Relaxed structures from a DFT study of an adlayer of CO on N/Ti-terminated TiN(100)

They can include metastable forms and reference structures, such as a clean host or a free molecule. Learned potentials proposed many of the starting structures, and made any amorphous part.

A slab (C8N48O8Ti48), relaxed in rev-vdW-DF2 with the first 48 atoms held:
112
Lattice="10.7848 0 0 -4.148 9.9552 0 0 0 22.5" pbc="T T F"
N 0.01 0 6
Ti 2.084 0.415 6
N 4.158 0.83 6
Ti 6.232 1.244 6
N 8.306 1.659 6
Ti -0.405 2.074 6
N 1.669 2.489 6
Ti 3.743 2.904 6
N 5.817 3.318 6
Ti 7.891 3.733 6
N -0.82 4.148 6
Ti 1.254 4.563 6
N 3.328 4.978 6
Ti 5.402 5.392 6
N 7.476 5.807 6
Ti -1.234 6.222 6
N 0.84 6.637 6
Ti 2.914 7.052 6
N 4.988 7.466 6
Ti 7.062 7.881 6
N -1.649 8.296 6
Ti 0.425 8.711 6
N 2.499 9.126 6
Ti 4.573 9.54 6
Ti 0.01 0 8.115
N 2.084 0.415 8.115
Ti 4.158 0.83 8.115
N 6.232 1.244 8.115
Ti 8.306 1.659 8.115
N -0.405 2.074 8.115
Ti 1.669 2.489 8.115
N 3.743 2.904 8.115
Ti 5.817 3.318 8.115
N 7.891 3.733 8.115
Ti -0.82 4.148 8.115
N 1.254 4.563 8.115
Ti 3.328 4.978 8.115
N 5.402 5.392 8.115
Ti 7.476 5.807 8.115
N -1.234 6.222 8.115
Ti 0.84 6.637 8.115
N 2.914 7.052 8.115
Ti 4.988 7.466 8.115
N 7.062 7.881 8.115
Ti -1.649 8.296 8.115
N 0.425 8.711 8.115
Ti 2.499 9.126 8.115
N 4.573 9.54 8.115
N 0.017 0.006 10.236
N 4.149 0.835 10.226
Ti 6.232 1.252 10.234
N 8.313 1.665 10.224
N 1.664 2.483 10.241
N -0.816 4.145 10.235
N 3.326 4.969 10.216
Ti 5.41 5.386 10.236
N 7.479 5.805 10.224
Ti 2.916 7.025 10.215
N 4.995 7.471 10.248
N -1.654 8.3 10.232
Ti 0.385 8.732 10.237
N 2.497 9.124 10.241
Ti 4.597 9.574 10.235
Ti 2.074 0.421 10.279
Ti -0.402 2.076 10.28
Ti 3.718 2.898 10.258
N 5.818 3.318 10.257
Ti 7.922 3.731 10.258
Ti 1.252 4.535 10.256
Ti -1.256 6.214 10.255
N 0.834 6.634 10.251
Ti 7.093 7.887 10.256
Ti 5.815 3.321 12.242
Ti 0.848 6.644 12.233
Ti 4.98 7.47 12.231
Ti 2.501 9.111 12.222
Ti 4.178 0.835 12.345
N 6.238 1.242 12.342
Ti 8.292 1.658 12.342
N 1.26 4.588 12.347
Ti 3.335 4.987 12.336
N 5.395 5.394 12.344
Ti 7.458 5.803 12.345
N -1.213 6.232 12.344
N 7.036 7.869 12.346
N 4.546 9.512 12.349
N 2.088 0.41 12.356
N -0.408 2.072 12.356
Ti 1.672 2.485 12.359
N 3.766 2.912 12.353
N 7.869 3.732 12.351
Ti -0.813 4.163 12.352
N 2.91 7.075 12.36
Ti -1.638 8.293 12.351
N 0.46 8.695 12.35
Ti 6.635 9.939 12.354
C 4.443 0.954 14.492
C 8.232 1.788 14.51
C 1.617 2.331 14.517
C -0.655 4.451 14.494
C 3.397 5.021 14.509
C 7.254 5.733 14.503
C -1.495 8.254 14.514
C 6.443 9.627 14.493
O 4.707 1.078 15.601
O 8.18 1.927 15.646
O -0.487 4.737 15.593
O 7.051 5.655 15.629
O 6.252 9.314 15.58
O 1.561 2.179 15.653
O 3.462 5.053 15.653
O -1.357 8.214 15.651

A slab (C8N48O8Ti48), relaxed in rev-vdW-DF2 with the first 48 atoms held:
112
Lattice="10.7848 0 0 -4.148 9.9552 0 0 0 22.5" pbc="T T F"
N 0.01 0 6
Ti 2.084 0.415 6
N 4.158 0.83 6
Ti 6.232 1.244 6
N 8.306 1.659 6
Ti -0.405 2.074 6
N 1.669 2.489 6
Ti 3.743 2.904 6
N 5.817 3.318 6
Ti 7.891 3.733 6
N -0.82 4.148 6
Ti 1.254 4.563 6
N 3.328 4.978 6
Ti 5.402 5.392 6
N 7.476 5.807 6
Ti -1.234 6.222 6
N 0.84 6.637 6
Ti 2.914 7.052 6
N 4.988 7.466 6
Ti 7.062 7.881 6
N -1.649 8.296 6
Ti 0.425 8.711 6
N 2.499 9.126 6
Ti 4.573 9.54 6
Ti 0.01 0 8.115
N 2.084 0.415 8.115
Ti 4.158 0.83 8.115
N 6.232 1.244 8.115
Ti 8.306 1.659 8.115
N -0.405 2.074 8.115
Ti 1.669 2.489 8.115
N 3.743 2.904 8.115
Ti 5.817 3.318 8.115
N 7.891 3.733 8.115
Ti -0.82 4.148 8.115
N 1.254 4.563 8.115
Ti 3.328 4.978 8.115
N 5.402 5.392 8.115
Ti 7.476 5.807 8.115
N -1.234 6.222 8.115
Ti 0.84 6.637 8.115
N 2.914 7.052 8.115
Ti 4.988 7.466 8.115
N 7.062 7.881 8.115
Ti -1.649 8.296 8.115
N 0.425 8.711 8.115
Ti 2.499 9.126 8.115
N 4.573 9.54 8.115
N 4.158 0.825 10.234
N 8.3 1.651 10.249
Ti -0.402 2.033 10.216
N 5.81 3.319 10.223
Ti 7.852 3.72 10.216
N -0.818 4.15 10.235
Ti 1.289 4.604 10.235
N 3.329 4.983 10.234
Ti -1.21 6.27 10.235
N 0.847 6.648 10.233
N 4.983 7.464 10.234
N -1.645 8.299 10.234
N 2.496 9.122 10.236
N -4.135 9.949 10.223
Ti 2.096 0.376 10.259
Ti 6.212 1.239 10.255
N 1.675 2.489 10.251
Ti 3.777 2.912 10.256
Ti 5.362 5.388 10.259
N 7.474 5.813 10.251
Ti 2.904 7.052 10.28
Ti 7.057 7.915 10.256
Ti 0.428 8.702 10.28
Ti 4.576 9.52 10.255
Ti 8.311 1.667 12.234
Ti 1.66 2.493 12.23
Ti -0.824 4.142 12.212
Ti 7.484 5.801 12.23
Ti 0.006 0.018 12.346
N 2.072 0.44 12.348
Ti 4.146 0.836 12.35
N 6.255 1.254 12.348
N -0.411 2.107 12.349
N 3.721 2.896 12.345
Ti 5.836 3.322 12.346
N 7.924 3.74 12.349
N 1.227 4.534 12.346
N 5.43 5.391 12.348
N -1.25 6.185 12.346
Ti 4.998 7.458 12.35
N 7.063 7.857 12.345
N 4.573 9.565 12.348
Ti 3.324 4.963 12.355
Ti 0.835 6.63 12.353
N 2.919 7.05 12.357
Ti -1.661 8.286 12.355
N 0.422 8.715 12.357
Ti 2.508 9.14 12.352
C -0.071 0.235 14.499
C 3.963 0.896 14.514
C 6.067 3.336 14.499
C 3.239 4.701 14.501
C 0.869 6.679 14.517
C 5.125 7.311 14.513
C -1.868 8.107 14.501
C 2.652 9.356 14.51
O -0.147 0.45 15.623
O 3.781 0.95 15.644
O 6.295 3.35 15.623
O 3.147 4.447 15.616
O 5.246 7.163 15.643
O -2.066 7.924 15.616
O 2.795 9.571 15.627
O 0.908 6.736 15.662

A slab (C10N48O10Ti48), relaxed in rev-vdW-DF2 with the first 48 atoms held:
116
Lattice="10.7848 0 0 -4.148 9.9552 0 0 0 22.5" pbc="T T F"
N 0.01 0 6
Ti 2.084 0.415 6
N 4.158 0.83 6
Ti 6.232 1.244 6
N 8.306 1.659 6
Ti -0.405 2.074 6
N 1.669 2.489 6
Ti 3.743 2.904 6
N 5.817 3.318 6
Ti 7.891 3.733 6
N -0.82 4.148 6
Ti 1.254 4.563 6
N 3.328 4.978 6
Ti 5.402 5.392 6
N 7.476 5.807 6
Ti -1.234 6.222 6
N 0.84 6.637 6
Ti 2.914 7.052 6
N 4.988 7.466 6
Ti 7.062 7.881 6
N -1.649 8.296 6
Ti 0.425 8.711 6
N 2.499 9.126 6
Ti 4.573 9.54 6
Ti 0.01 0 8.115
N 2.084 0.415 8.115
Ti 4.158 0.83 8.115
N 6.232 1.244 8.115
Ti 8.306 1.659 8.115
N -0.405 2.074 8.115
Ti 1.669 2.489 8.115
N 3.743 2.904 8.115
Ti 5.817 3.318 8.115
N 7.891 3.733 8.115
Ti -0.82 4.148 8.115
N 1.254 4.563 8.115
Ti 3.328 4.978 8.115
N 5.402 5.392 8.115
Ti 7.476 5.807 8.115
N -1.234 6.222 8.115
Ti 0.84 6.637 8.115
N 2.914 7.052 8.115
Ti 4.988 7.466 8.115
N 7.062 7.881 8.115
Ti -1.649 8.296 8.115
N 0.425 8.711 8.115
Ti 2.499 9.126 8.115
N 4.573 9.54 8.115
Ti 2.116 0.393 10.225
N 4.168 0.828 10.23
N 8.296 1.661 10.23
Ti -0.437 2.095 10.225
N 1.671 2.492 10.242
Ti 3.771 2.916 10.246
N 5.821 3.322 10.238
N -0.825 4.157 10.23
Ti 1.255 4.593 10.246
N 3.332 4.983 10.23
N 7.475 5.802 10.238
N 0.841 6.642 10.238
N 4.984 7.461 10.23
Ti 7.061 7.851 10.246
N -1.644 8.287 10.23
N 2.495 9.122 10.238
Ti 4.545 9.528 10.246
N -4.14 9.952 10.242
Ti 6.232 1.244 10.268
Ti 7.881 3.74 10.27
Ti 5.398 5.396 10.274
Ti -1.234 6.222 10.268
Ti 2.918 7.049 10.274
Ti 0.435 8.704 10.27
Ti 0.014 0.007 12.218
Ti 1.665 2.482 12.218
N 2.052 0.436 12.329
Ti 4.143 0.838 12.345
N 6.232 1.244 12.344
Ti 8.321 1.651 12.345
N -0.373 2.053 12.329
N 3.72 2.903 12.335
N 7.904 3.725 12.345
Ti -0.806 4.137 12.345
N 1.262 4.541 12.335
Ti 3.322 4.968 12.346
N -1.234 6.222 12.344
Ti 4.994 7.476 12.346
N 7.054 7.903 12.335
Ti -1.662 8.306 12.345
N 0.412 8.719 12.345
N 4.595 9.542 12.335
Ti 5.823 3.314 12.357
N 5.406 5.39 12.354
Ti 7.483 5.804 12.356
Ti 0.833 6.64 12.357
N 2.91 7.054 12.354
Ti 2.493 9.13 12.357
C 3.842 1.07 14.484
C 8.614 1.426 14.486
C 5.954 3.2 14.518
C -0.475 3.948 14.484
C 3.278 4.903 14.523
C 7.641 5.723 14.518
C 0.677 6.718 14.518
C 5.048 7.556 14.522
C -1.984 8.491 14.486
C 2.358 9.245 14.518
O 8.906 1.196 15.571
O 3.542 1.307 15.565
O -0.139 3.762 15.564
O -2.31 8.672 15.57
O 6.081 3.096 15.652
O 3.248 4.858 15.667
O 7.789 5.641 15.651
O 0.531 6.795 15.652
O 5.089 7.617 15.665
O 2.227 9.349 15.651

A slab (C10N48O10Ti48), relaxed in rev-vdW-DF2 with the first 48 atoms held:
116
Lattice="10.7848 0 0 -4.148 9.9552 0 0 0 22.5" pbc="T T F"
N 0.01 0 6
Ti 2.084 0.415 6
N 4.158 0.83 6
Ti 6.232 1.244 6
N 8.306 1.659 6
Ti -0.405 2.074 6
N 1.669 2.489 6
Ti 3.743 2.904 6
N 5.817 3.318 6
Ti 7.891 3.733 6
N -0.82 4.148 6
Ti 1.254 4.563 6
N 3.328 4.978 6
Ti 5.402 5.392 6
N 7.476 5.807 6
Ti -1.234 6.222 6
N 0.84 6.637 6
Ti 2.914 7.052 6
N 4.988 7.466 6
Ti 7.062 7.881 6
N -1.649 8.296 6
Ti 0.425 8.711 6
N 2.499 9.126 6
Ti 4.573 9.54 6
Ti 0.01 0 8.115
N 2.084 0.415 8.115
Ti 4.158 0.83 8.115
N 6.232 1.244 8.115
Ti 8.306 1.659 8.115
N -0.405 2.074 8.115
Ti 1.669 2.489 8.115
N 3.743 2.904 8.115
Ti 5.817 3.318 8.115
N 7.891 3.733 8.115
Ti -0.82 4.148 8.115
N 1.254 4.563 8.115
Ti 3.328 4.978 8.115
N 5.402 5.392 8.115
Ti 7.476 5.807 8.115
N -1.234 6.222 8.115
Ti 0.84 6.637 8.115
N 2.914 7.052 8.115
Ti 4.988 7.466 8.115
N 7.062 7.881 8.115
Ti -1.649 8.296 8.115
N 0.425 8.711 8.115
Ti 2.499 9.126 8.115
N 4.573 9.54 8.115
Ti 2.092 0.388 10.248
N 4.158 0.823 10.228
Ti 6.21 1.236 10.246
N 8.302 1.657 10.25
Ti -0.405 2.074 10.226
N 1.673 2.491 10.25
Ti 3.765 2.912 10.246
N 5.817 3.324 10.228
Ti 7.883 3.76 10.248
N -0.822 4.156 10.221
Ti 1.25 4.592 10.249
N 3.33 4.983 10.23
N 7.475 5.814 10.239
N 0.839 6.642 10.239
N 4.988 7.461 10.239
N -1.648 8.289 10.239
N 2.497 9.12 10.23
Ti 4.577 9.511 10.249
N -4.136 9.947 10.221
Ti 5.398 5.401 10.27
Ti -1.234 6.227 10.27
Ti 2.914 7.052 10.271
Ti 7.061 7.876 10.27
Ti 0.429 8.703 10.27
Ti 8.304 1.659 12.23
Ti 1.671 2.489 12.23
Ti 0.006 0.018 12.336
N 2.069 0.438 12.335
Ti 4.146 0.838 12.345
N 6.251 1.248 12.332
N -0.405 2.074 12.333
N 3.724 2.9 12.332
Ti 5.829 3.31 12.346
N 7.906 3.71 12.335
Ti -0.815 4.13 12.336
N 1.26 4.538 12.341
Ti 3.325 4.963 12.346
N 5.404 5.383 12.348
N -1.232 6.215 12.347
N 7.059 7.888 12.347
N 0.423 8.72 12.348
Ti 2.502 9.14 12.346
N 4.567 9.565 12.341
Ti 7.48 5.803 12.358
Ti 0.84 6.637 12.356
N 2.913 7.051 12.35
Ti 4.987 7.466 12.356
Ti -1.653 8.3 12.358
C 10.661 0.218 14.501
C 3.867 1.061 14.484
C 6.104 3.085 14.485
C -0.688 3.928 14.501
C 3.317 4.741 14.512
C 7.53 5.753 14.524
C 0.88 6.665 14.525
C 4.945 7.437 14.525
C -1.705 8.348 14.524
C 2.508 9.361 14.512
O 10.519 0.409 15.621
O 3.587 1.273 15.576
O 6.381 2.872 15.577
O -0.549 3.736 15.621
O 3.305 4.538 15.639
O 2.518 9.562 15.639
O 7.579 5.708 15.668
O 0.919 6.695 15.67
O 4.905 7.406 15.67
O -1.756 8.391 15.668

A slab (C10N48O10Ti48), relaxed in rev-vdW-DF2 with the first 48 atoms held:
116
Lattice="10.7848 0 0 -4.148 9.9552 0 0 0 22.5" pbc="T T F"
N 0.01 0 6
Ti 2.084 0.415 6
N 4.158 0.83 6
Ti 6.232 1.244 6
N 8.306 1.659 6
Ti -0.405 2.074 6
N 1.669 2.489 6
Ti 3.743 2.904 6
N 5.817 3.318 6
Ti 7.891 3.733 6
N -0.82 4.148 6
Ti 1.254 4.563 6
N 3.328 4.978 6
Ti 5.402 5.392 6
N 7.476 5.807 6
Ti -1.234 6.222 6
N 0.84 6.637 6
Ti 2.914 7.052 6
N 4.988 7.466 6
Ti 7.062 7.881 6
N -1.649 8.296 6
Ti 0.425 8.711 6
N 2.499 9.126 6
Ti 4.573 9.54 6
Ti 0.01 0 8.115
N 2.084 0.415 8.115
Ti 4.158 0.83 8.115
N 6.232 1.244 8.115
Ti 8.306 1.659 8.115
N -0.405 2.074 8.115
Ti 1.669 2.489 8.115
N 3.743 2.904 8.115
Ti 5.817 3.318 8.115
N 7.891 3.733 8.115
Ti -0.82 4.148 8.115
N 1.254 4.563 8.115
Ti 3.328 4.978 8.115
N 5.402 5.392 8.115
Ti 7.476 5.807 8.115
N -1.234 6.222 8.115
Ti 0.84 6.637 8.115
N 2.914 7.052 8.115
Ti 4.988 7.466 8.115
N 7.062 7.881 8.115
Ti -1.649 8.296 8.115
N 0.425 8.711 8.115
Ti 2.499 9.126 8.115
N 4.573 9.54 8.115
Ti 2.116 0.394 10.226
N 4.169 0.828 10.229
N 8.295 1.661 10.229
Ti -0.437 2.095 10.226
N 1.671 2.491 10.242
Ti 3.771 2.916 10.247
N 5.821 3.321 10.238
N -0.825 4.157 10.23
Ti 1.255 4.593 10.246
N 3.332 4.983 10.23
N 7.475 5.802 10.238
N 0.841 6.642 10.238
N 4.984 7.461 10.23
Ti 7.061 7.851 10.246
N -1.643 8.287 10.23
N 2.495 9.123 10.238
Ti 4.545 9.529 10.247
N -4.14 9.953 10.242
Ti 6.232 1.244 10.269
Ti 7.881 3.74 10.27
Ti 5.398 5.396 10.274
Ti -1.234 6.222 10.268
Ti 2.918 7.049 10.274
Ti 0.435 8.704 10.27
Ti 0.013 0.007 12.219
Ti 1.666 2.482 12.219
N 2.053 0.438 12.329
Ti 4.145 0.837 12.346
N 6.232 1.244 12.345
Ti 8.319 1.652 12.346
N -0.374 2.051 12.329
N 3.72 2.901 12.337
N 7.904 3.726 12.345
Ti -0.805 4.136 12.344
N 1.263 4.542 12.332
Ti 3.321 4.968 12.346
N -1.234 6.222 12.343
Ti 4.995 7.476 12.346
N 7.053 7.902 12.332
Ti -1.664 8.308 12.344
N 0.412 8.718 12.345
N 4.596 9.543 12.337
Ti 5.822 3.315 12.357
N 5.406 5.391 12.353
Ti 7.485 5.803 12.356
Ti 0.831 6.641 12.356
N 2.91 7.053 12.353
Ti 2.494 9.129 12.357
C 3.9 1.017 14.497
C 8.562 1.476 14.497
C 5.924 3.248 14.521
C -0.426 3.926 14.473
C 3.25 4.915 14.522
C 7.687 5.718 14.514
C 0.63 6.726 14.514
C 5.068 7.532 14.522
C -2.039 8.518 14.474
C 2.391 9.198 14.521
O -0.05 3.718 15.537
O -2.413 8.725 15.538
O 3.655 1.206 15.6
O 8.803 1.291 15.602
O 7.874 5.63 15.641
O 0.445 6.814 15.642
O 6.022 3.187 15.662
O 3.195 4.88 15.665
O 5.124 7.571 15.665
O 2.291 9.262 15.661

A slab (C12N48O12Ti48), relaxed in rev-vdW-DF2 with the first 48 atoms held:
120
Lattice="10.7848 0 0 -4.148 9.9552 0 0 0 22.5" pbc="T T F"
N 0.01 0 6
Ti 2.084 0.415 6
N 4.158 0.83 6
Ti 6.232 1.244 6
N 8.306 1.659 6
Ti -0.405 2.074 6
N 1.669 2.489 6
Ti 3.743 2.904 6
N 5.817 3.318 6
Ti 7.891 3.733 6
N -0.82 4.148 6
Ti 1.254 4.563 6
N 3.328 4.978 6
Ti 5.402 5.392 6
N 7.476 5.807 6
Ti -1.234 6.222 6
N 0.84 6.637 6
Ti 2.914 7.052 6
N 4.988 7.466 6
Ti 7.062 7.881 6
N -1.649 8.296 6
Ti 0.425 8.711 6
N 2.499 9.126 6
Ti 4.573 9.54 6
Ti 0.01 0 8.115
N 2.084 0.415 8.115
Ti 4.158 0.83 8.115
N 6.232 1.244 8.115
Ti 8.306 1.659 8.115
N -0.405 2.074 8.115
Ti 1.669 2.489 8.115
N 3.743 2.904 8.115
Ti 5.817 3.318 8.115
N 7.891 3.733 8.115
Ti -0.82 4.148 8.115
N 1.254 4.563 8.115
Ti 3.328 4.978 8.115
N 5.402 5.392 8.115
Ti 7.476 5.807 8.115
N -1.234 6.222 8.115
Ti 0.84 6.637 8.115
N 2.914 7.052 8.115
Ti 4.988 7.466 8.115
N 7.062 7.881 8.115
Ti -1.649 8.296 8.115
N 0.425 8.711 8.115
Ti 2.499 9.126 8.115
N 4.573 9.54 8.115
N 0.01 0 10.233
N 4.158 0.83 10.233
N 8.306 1.659 10.233
N 1.669 2.489 10.233
N 5.818 3.318 10.233
N -0.82 4.148 10.233
N 3.329 4.977 10.233
N 7.476 5.808 10.233
N 0.84 6.636 10.233
N 4.987 7.467 10.233
N -1.649 8.296 10.233
N 2.498 9.126 10.233
Ti 2.084 0.415 10.261
Ti 6.232 1.245 10.261
Ti -0.405 2.074 10.261
Ti 3.743 2.904 10.261
Ti 7.891 3.733 10.261
Ti 1.254 4.563 10.261
Ti 5.402 5.392 10.261
Ti -1.234 6.222 10.261
Ti 2.913 7.051 10.261
Ti 7.062 7.881 10.261
Ti 0.425 8.711 10.261
Ti 4.573 9.54 10.261
Ti 0.003 0.003 12.35
N 2.084 0.415 12.331
Ti 4.165 0.827 12.35
N 6.232 1.245 12.331
Ti 8.3 1.663 12.35
N -0.405 2.073 12.331
Ti 1.674 2.483 12.35
N 3.743 2.904 12.331
Ti 5.812 3.324 12.35
N 7.892 3.734 12.331
N 1.254 4.562 12.331
Ti 3.321 4.98 12.35
N 5.402 5.392 12.331
Ti 7.483 5.804 12.35
N -1.234 6.223 12.331
Ti 0.834 6.641 12.35
N 2.913 7.051 12.331
Ti 4.993 7.461 12.35
N 7.061 7.881 12.331
Ti -1.655 8.301 12.35
N 0.425 8.711 12.331
N 4.572 9.54 12.331
Ti -0.813 4.144 12.35
Ti 2.505 9.121 12.35
C 10.636 0.068 14.514
C 4.314 0.759 14.514
C 8.165 1.754 14.514
C 1.793 2.369 14.514
C 5.691 3.435 14.514
C -0.678 4.054 14.515
C 3.17 5.046 14.514
C 7.632 5.736 14.514
C 0.699 6.732 14.514
C 5.111 7.347 14.514
C -1.775 8.413 14.514
C 2.64 9.032 14.515
O 10.517 0.118 15.652
O 4.431 0.707 15.653
O 8.06 1.825 15.653
O 1.885 2.278 15.652
O 5.597 3.524 15.652
O -0.573 3.984 15.653
O 3.05 5.095 15.652
O 7.749 5.685 15.653
O 0.594 6.803 15.653
O 5.203 7.256 15.652
O -1.869 8.501 15.652
O 2.745 8.962 15.653

A slab (C12N48O12Ti48), relaxed in rev-vdW-DF2 with the first 48 atoms held:
120
Lattice="10.7848 0 0 -4.148 9.9552 0 0 0 22.5" pbc="T T F"
N 0.01 0 6
Ti 2.084 0.415 6
N 4.158 0.83 6
Ti 6.232 1.244 6
N 8.306 1.659 6
Ti -0.405 2.074 6
N 1.669 2.489 6
Ti 3.743 2.904 6
N 5.817 3.318 6
Ti 7.891 3.733 6
N -0.82 4.148 6
Ti 1.254 4.563 6
N 3.328 4.978 6
Ti 5.402 5.392 6
N 7.476 5.807 6
Ti -1.234 6.222 6
N 0.84 6.637 6
Ti 2.914 7.052 6
N 4.988 7.466 6
Ti 7.062 7.881 6
N -1.649 8.296 6
Ti 0.425 8.711 6
N 2.499 9.126 6
Ti 4.573 9.54 6
Ti 0.01 0 8.115
N 2.084 0.415 8.115
Ti 4.158 0.83 8.115
N 6.232 1.244 8.115
Ti 8.306 1.659 8.115
N -0.405 2.074 8.115
Ti 1.669 2.489 8.115
N 3.743 2.904 8.115
Ti 5.817 3.318 8.115
N 7.891 3.733 8.115
Ti -0.82 4.148 8.115
N 1.254 4.563 8.115
Ti 3.328 4.978 8.115
N 5.402 5.392 8.115
Ti 7.476 5.807 8.115
N -1.234 6.222 8.115
Ti 0.84 6.637 8.115
N 2.914 7.052 8.115
Ti 4.988 7.466 8.115
N 7.062 7.881 8.115
Ti -1.649 8.296 8.115
N 0.425 8.711 8.115
Ti 2.499 9.126 8.115
N 4.573 9.54 8.115
N 0.01 0 10.233
N 4.157 0.83 10.233
N 8.306 1.659 10.233
N 1.669 2.489 10.233
N 5.818 3.318 10.233
N -0.82 4.148 10.233
N 3.329 4.977 10.233
N 7.476 5.807 10.233
N 0.84 6.636 10.233
N 4.987 7.467 10.233
N -1.649 8.296 10.233
N 2.498 9.126 10.233
Ti 2.084 0.415 10.261
Ti 6.232 1.244 10.261
Ti -0.405 2.074 10.261
Ti 3.744 2.904 10.261
Ti 7.891 3.733 10.261
Ti 1.254 4.563 10.261
Ti 5.403 5.393 10.261
Ti -1.235 6.221 10.261
Ti 2.913 7.052 10.261
Ti 7.062 7.882 10.261
Ti 0.424 8.71 10.261
Ti 4.573 9.54 10.261
Ti 0.006 0.009 12.349
N 2.085 0.417 12.331
Ti 4.164 0.825 12.349
N 6.23 1.242 12.331
Ti 8.297 1.66 12.349
N -0.405 2.074 12.331
Ti 1.679 2.488 12.349
N 3.744 2.905 12.331
Ti 5.81 3.323 12.349
N 7.89 3.731 12.331
Ti -0.815 4.14 12.349
N 1.254 4.563 12.331
Ti 3.324 4.986 12.349
N 5.404 5.394 12.331
Ti 7.483 5.802 12.349
N -1.236 6.22 12.331
Ti 0.83 6.637 12.349
N 2.914 7.052 12.331
Ti 4.997 7.466 12.349
N 7.063 7.883 12.331
Ti -1.656 8.301 12.349
N 0.424 8.709 12.331
Ti 2.503 9.117 12.349
N 4.573 9.54 12.331
C 10.684 0.164 14.513
C 4.307 0.727 14.514
C 8.114 1.697 14.513
C 1.862 2.452 14.513
C 5.666 3.418 14.514
C -0.709 3.985 14.513
C 3.218 5.142 14.513
C 7.625 5.704 14.514
C 0.647 6.674 14.513
C 5.18 7.43 14.513
C -1.801 8.396 14.514
C 2.609 8.962 14.513
O 10.602 0.288 15.649
O 7.969 1.724 15.649
O 2.007 2.425 15.649
O -0.626 3.861 15.649
O 3.135 5.266 15.649
O 0.502 6.702 15.649
O 5.325 7.403 15.649
O 2.692 8.839 15.649
O 4.419 0.649 15.651
O 5.552 3.494 15.651
O 7.737 5.626 15.651
O -1.915 8.471 15.651

A slab (C12N48O12Ti48), relaxed in rev-vdW-DF2 with the first 48 atoms held:
120
Lattice="10.7848 0 0 -4.148 9.9552 0 0 0 22.5" pbc="T T F"
N 0.01 0 6
Ti 2.084 0.415 6
N 4.158 0.83 6
Ti 6.232 1.244 6
N 8.306 1.659 6
Ti -0.405 2.074 6
N 1.669 2.489 6
Ti 3.743 2.904 6
N 5.817 3.318 6
Ti 7.891 3.733 6
N -0.82 4.148 6
Ti 1.254 4.563 6
N 3.328 4.978 6
Ti 5.402 5.392 6
N 7.476 5.807 6
Ti -1.234 6.222 6
N 0.84 6.637 6
Ti 2.914 7.052 6
N 4.988 7.466 6
Ti 7.062 7.881 6
N -1.649 8.296 6
Ti 0.425 8.711 6
N 2.499 9.126 6
Ti 4.573 9.54 6
Ti 0.01 0 8.115
N 2.084 0.415 8.115
Ti 4.158 0.83 8.115
N 6.232 1.244 8.115
Ti 8.306 1.659 8.115
N -0.405 2.074 8.115
Ti 1.669 2.489 8.115
N 3.743 2.904 8.115
Ti 5.817 3.318 8.115
N 7.891 3.733 8.115
Ti -0.82 4.148 8.115
N 1.254 4.563 8.115
Ti 3.328 4.978 8.115
N 5.402 5.392 8.115
Ti 7.476 5.807 8.115
N -1.234 6.222 8.115
Ti 0.84 6.637 8.115
N 2.914 7.052 8.115
Ti 4.988 7.466 8.115
N 7.062 7.881 8.115
Ti -1.649 8.296 8.115
N 0.425 8.711 8.115
Ti 2.499 9.126 8.115
N 4.573 9.54 8.115
N 0.01 0.003 10.234
N 4.157 0.83 10.236
N 8.307 1.656 10.235
N 1.669 2.489 10.235
N 5.816 3.316 10.226
Ti 7.892 3.71 10.248
N -0.817 4.146 10.226
N 3.326 4.976 10.234
Ti -1.213 6.23 10.249
N 0.843 6.637 10.235
N 4.984 7.469 10.227
N -1.648 8.297 10.227
N 2.498 9.126 10.235
Ti 2.084 0.411 10.263
Ti 6.231 1.247 10.262
Ti -0.404 2.067 10.263
Ti 3.747 2.905 10.263
Ti 1.261 4.565 10.263
Ti 5.381 5.385 10.25
N 7.476 5.807 10.256
Ti 2.908 7.049 10.263
Ti 7.06 7.904 10.25
Ti 0.422 8.71 10.262
Ti 4.573 9.547 10.264
N 2.082 0.416 12.333
N 6.233 1.243 12.331
N -0.406 2.075 12.331
N 3.742 2.906 12.333
Ti 5.812 3.325 12.342
N 7.887 3.759 12.336
Ti -0.815 4.144 12.338
N 1.253 4.563 12.332
N 5.425 5.396 12.334
Ti 7.483 5.802 12.264
N -1.261 6.215 12.336
N 2.913 7.051 12.332
Ti 4.997 7.461 12.345
N 7.067 7.859 12.334
Ti -1.658 8.297 12.343
N 0.426 8.709 12.331
N 4.573 9.541 12.332
Ti 0.003 0.007 12.354
Ti 4.165 0.825 12.353
Ti 8.298 1.662 12.355
Ti 1.677 2.484 12.352
Ti 3.319 4.983 12.354
Ti 0.833 6.641 12.355
Ti 2.505 9.121 12.352
C 10.653 0.103 14.514
C 4.304 0.725 14.515
C 8.156 1.754 14.514
C 1.826 2.402 14.518
C 5.662 3.396 14.498
C -0.675 4.036 14.494
C 3.196 5.094 14.514
C 0.68 6.717 14.514
C 5.134 7.387 14.498
C -1.786 8.4 14.498
C 2.64 9.015 14.519
O 7.648 5.685 14.899
O 5.551 3.461 15.637
O -0.571 3.954 15.633
O 5.258 7.318 15.635
O -1.893 8.47 15.637
O 10.551 0.178 15.653
O 4.412 0.647 15.653
O 8.047 1.823 15.653
O 1.942 2.339 15.655
O 3.1 5.179 15.653
O 0.563 6.774 15.653
O 2.745 8.934 15.656
C 7.711 5.639 16.037
